Relaxed structures from a DFT study of Cr on Rh's site in Rh (Fm-3m)

They can include metastable forms and reference structures, such as a clean host or a free molecule. Learned potentials proposed many of the starting structures, and made any amorphous part.

A periodic cell (CrRh215, net moment 0.3 μB), relaxed in r2SCAN:
216
Lattice="0 11.4064 11.4064 11.4064 0 11.4064 11.4064 11.4064 0" pbc="T T T"
Cr 0 0 0
Rh 1.887 1.887 0
Rh 3.811 3.811 0
Rh 5.703 5.703 0
Rh 7.595 7.595 0
Rh 9.519 9.519 0
Rh 1.887 0 1.887
Rh 0 1.887 1.887
Rh 3.799 1.9 1.9
Rh 1.9 3.799 1.9
Rh 5.704 3.802 1.902
Rh 3.802 5.704 1.902
Rh 7.605 5.703 1.902
Rh 5.703 7.605 1.902
Rh 9.506 7.608 1.9
Rh 7.608 9.506 1.9
Rh 11.406 9.519 1.887
Rh 9.519 11.406 1.887
Rh 3.811 0 3.811
Rh 1.9 1.9 3.799
Rh 5.704 1.902 3.802
Rh 0 3.811 3.811
Rh 3.8 3.8 3.8
Rh 7.604 3.802 3.802
Rh 1.902 5.704 3.802
Rh 5.703 5.703 3.803
Rh 9.504 5.703 3.802
Rh 3.802 7.604 3.802
Rh 7.606 7.606 3.8
Rh 11.406 7.595 3.811
Rh 5.703 9.504 3.802
Rh 9.506 9.506 3.799
Rh 13.306 9.506 3.799
Rh 7.595 11.406 3.811
Rh 11.406 11.406 3.797
Rh 9.506 13.306 3.799
Rh 5.703 0 5.703
Rh 3.802 1.902 5.704
Rh 7.605 1.902 5.703
Rh 1.902 3.802 5.704
Rh 5.703 3.803 5.703
Rh 9.504 3.802 5.703
Rh 0 5.703 5.703
Rh 3.803 5.703 5.703
Rh 7.604 5.703 5.703
Rh 11.406 5.703 5.703
Rh 1.902 7.605 5.703
Rh 5.703 7.604 5.703
Rh 9.504 7.605 5.704
Rh 13.309 7.605 5.704
Rh 3.802 9.504 5.703
Rh 7.605 9.504 5.704
Rh 11.406 9.506 5.7
Rh 15.208 9.504 5.704
Rh 5.703 11.406 5.703
Rh 9.506 11.406 5.7
Rh 13.307 11.406 5.7
Rh 7.605 13.309 5.704
Rh 11.406 13.307 5.7
Rh 9.504 15.208 5.704
Rh 7.595 0 7.595
Rh 5.703 1.902 7.605
Rh 9.506 1.9 7.608
Rh 3.802 3.802 7.604
Rh 7.606 3.8 7.606
Rh 11.406 3.811 7.595
Rh 1.902 5.703 7.605
Rh 5.703 5.703 7.604
Rh 9.504 5.704 7.605
Rh 13.309 5.704 7.605
Rh 0 7.595 7.595
Rh 3.8 7.606 7.606
Rh 7.604 7.604 7.604
Rh 11.406 7.605 7.605
Rh 15.209 7.604 7.604
Rh 1.9 9.506 7.608
Rh 5.704 9.504 7.605
Rh 9.506 9.506 7.604
Rh 13.307 9.506 7.604
Rh 17.109 9.504 7.605
Rh 3.811 11.406 7.595
Rh 7.605 11.406 7.605
Rh 11.406 11.406 7.604
Rh 15.208 11.406 7.605
Rh 5.704 13.309 7.605
Rh 9.506 13.307 7.604
Rh 13.307 13.307 7.604
Rh 7.604 15.209 7.604
Rh 11.406 15.208 7.605
Rh 9.504 17.109 7.605
Rh 9.519 0 9.519
Rh 7.608 1.9 9.506
Rh 11.406 1.887 9.519
Rh 5.703 3.802 9.504
Rh 9.506 3.799 9.506
Rh 13.306 3.799 9.506
Rh 3.802 5.703 9.504
Rh 7.605 5.704 9.504
Rh 11.406 5.7 9.506
Rh 15.208 5.704 9.504
Rh 1.9 7.608 9.506
Rh 5.704 7.605 9.504
Rh 9.506 7.604 9.506
Rh 13.307 7.604 9.506
Rh 17.109 7.605 9.504
Rh 0 9.519 9.519
Rh 3.799 9.506 9.506
Rh 7.604 9.506 9.506
Rh 11.406 9.505 9.505
Rh 15.209 9.506 9.506
Rh 19.014 9.506 9.506
Rh 1.887 11.406 9.519
Rh 5.7 11.406 9.506
Rh 9.505 11.406 9.505
Rh 13.308 11.406 9.505
Rh 17.112 11.406 9.506
Rh 3.799 13.306 9.506
Rh 7.604 13.307 9.506
Rh 11.406 13.308 9.505
Rh 15.209 13.307 9.506
Rh 5.704 15.208 9.504
Rh 9.506 15.209 9.506
Rh 13.307 15.209 9.506
Rh 7.605 17.109 9.504
Rh 11.406 17.112 9.506
Rh 9.506 19.014 9.506
Rh 9.519 1.887 11.406
Rh 7.595 3.811 11.406
Rh 11.406 3.797 11.406
Rh 5.703 5.703 11.406
Rh 9.506 5.7 11.406
Rh 13.307 5.7 11.406
Rh 3.811 7.595 11.406
Rh 7.605 7.605 11.406
Rh 11.406 7.604 11.406
Rh 15.208 7.605 11.406
Rh 1.887 9.519 11.406
Rh 5.7 9.506 11.406
Rh 9.505 9.505 11.406
Rh 13.308 9.505 11.406
Rh 17.112 9.506 11.406
Rh 3.797 11.406 11.406
Rh 7.604 11.406 11.406
Rh 11.406 11.406 11.406
Rh 15.209 11.406 11.406
Rh 19.016 11.406 11.406
Rh 5.7 13.307 11.406
Rh 9.505 13.308 11.406
Rh 13.308 13.308 11.406
Rh 17.112 13.307 11.406
Rh 7.605 15.208 11.406
Rh 11.406 15.209 11.406
Rh 15.208 15.208 11.406
Rh 9.506 17.112 11.406
Rh 13.307 17.112 11.406
Rh 11.406 19.016 11.406
Rh 9.506 3.799 13.306
Rh 7.605 5.704 13.309
Rh 11.406 5.7 13.307
Rh 5.704 7.605 13.309
Rh 9.506 7.604 13.307
Rh 13.307 7.604 13.307
Rh 3.799 9.506 13.306
Rh 7.604 9.506 13.307
Rh 11.406 9.505 13.308
Rh 15.209 9.506 13.307
Rh 5.7 11.406 13.307
Rh 9.505 11.406 13.308
Rh 13.308 11.406 13.308
Rh 17.112 11.406 13.307
Rh 7.604 13.307 13.307
Rh 11.406 13.308 13.308
Rh 15.209 13.307 13.307
Rh 19.014 13.306 13.306
Rh 9.506 15.209 13.307
Rh 13.307 15.209 13.307
Rh 17.109 15.208 13.309
Rh 11.406 17.112 13.307
Rh 15.208 17.109 13.309
Rh 13.306 19.014 13.306
Rh 9.504 5.704 15.208
Rh 7.604 7.604 15.209
Rh 11.406 7.605 15.208
Rh 5.704 9.504 15.208
Rh 9.506 9.506 15.209
Rh 13.307 9.506 15.209
Rh 7.605 11.406 15.208
Rh 11.406 11.406 15.209
Rh 15.208 11.406 15.208
Rh 9.506 13.307 15.209
Rh 13.307 13.307 15.209
Rh 17.109 13.309 15.208
Rh 11.406 15.208 15.208
Rh 15.209 15.209 15.209
Rh 19.013 15.207 15.207
Rh 13.309 17.109 15.208
Rh 17.11 17.11 15.209
Rh 15.207 19.013 15.207
Rh 9.504 7.605 17.109
Rh 7.605 9.504 17.109
Rh 11.406 9.506 17.112
Rh 9.506 11.406 17.112
Rh 13.307 11.406 17.112
Rh 11.406 13.307 17.112
Rh 15.208 13.309 17.109
Rh 13.309 15.208 17.109
Rh 17.11 15.209 17.11
Rh 15.209 17.11 17.11
Rh 19.01 17.11 17.11
Rh 17.11 19.01 17.11
Rh 9.506 9.506 19.014
Rh 11.406 11.406 19.016
Rh 13.306 13.306 19.014
Rh 15.207 15.207 19.013
Rh 17.11 17.11 19.01
Rh 19.013 19.013 19.013
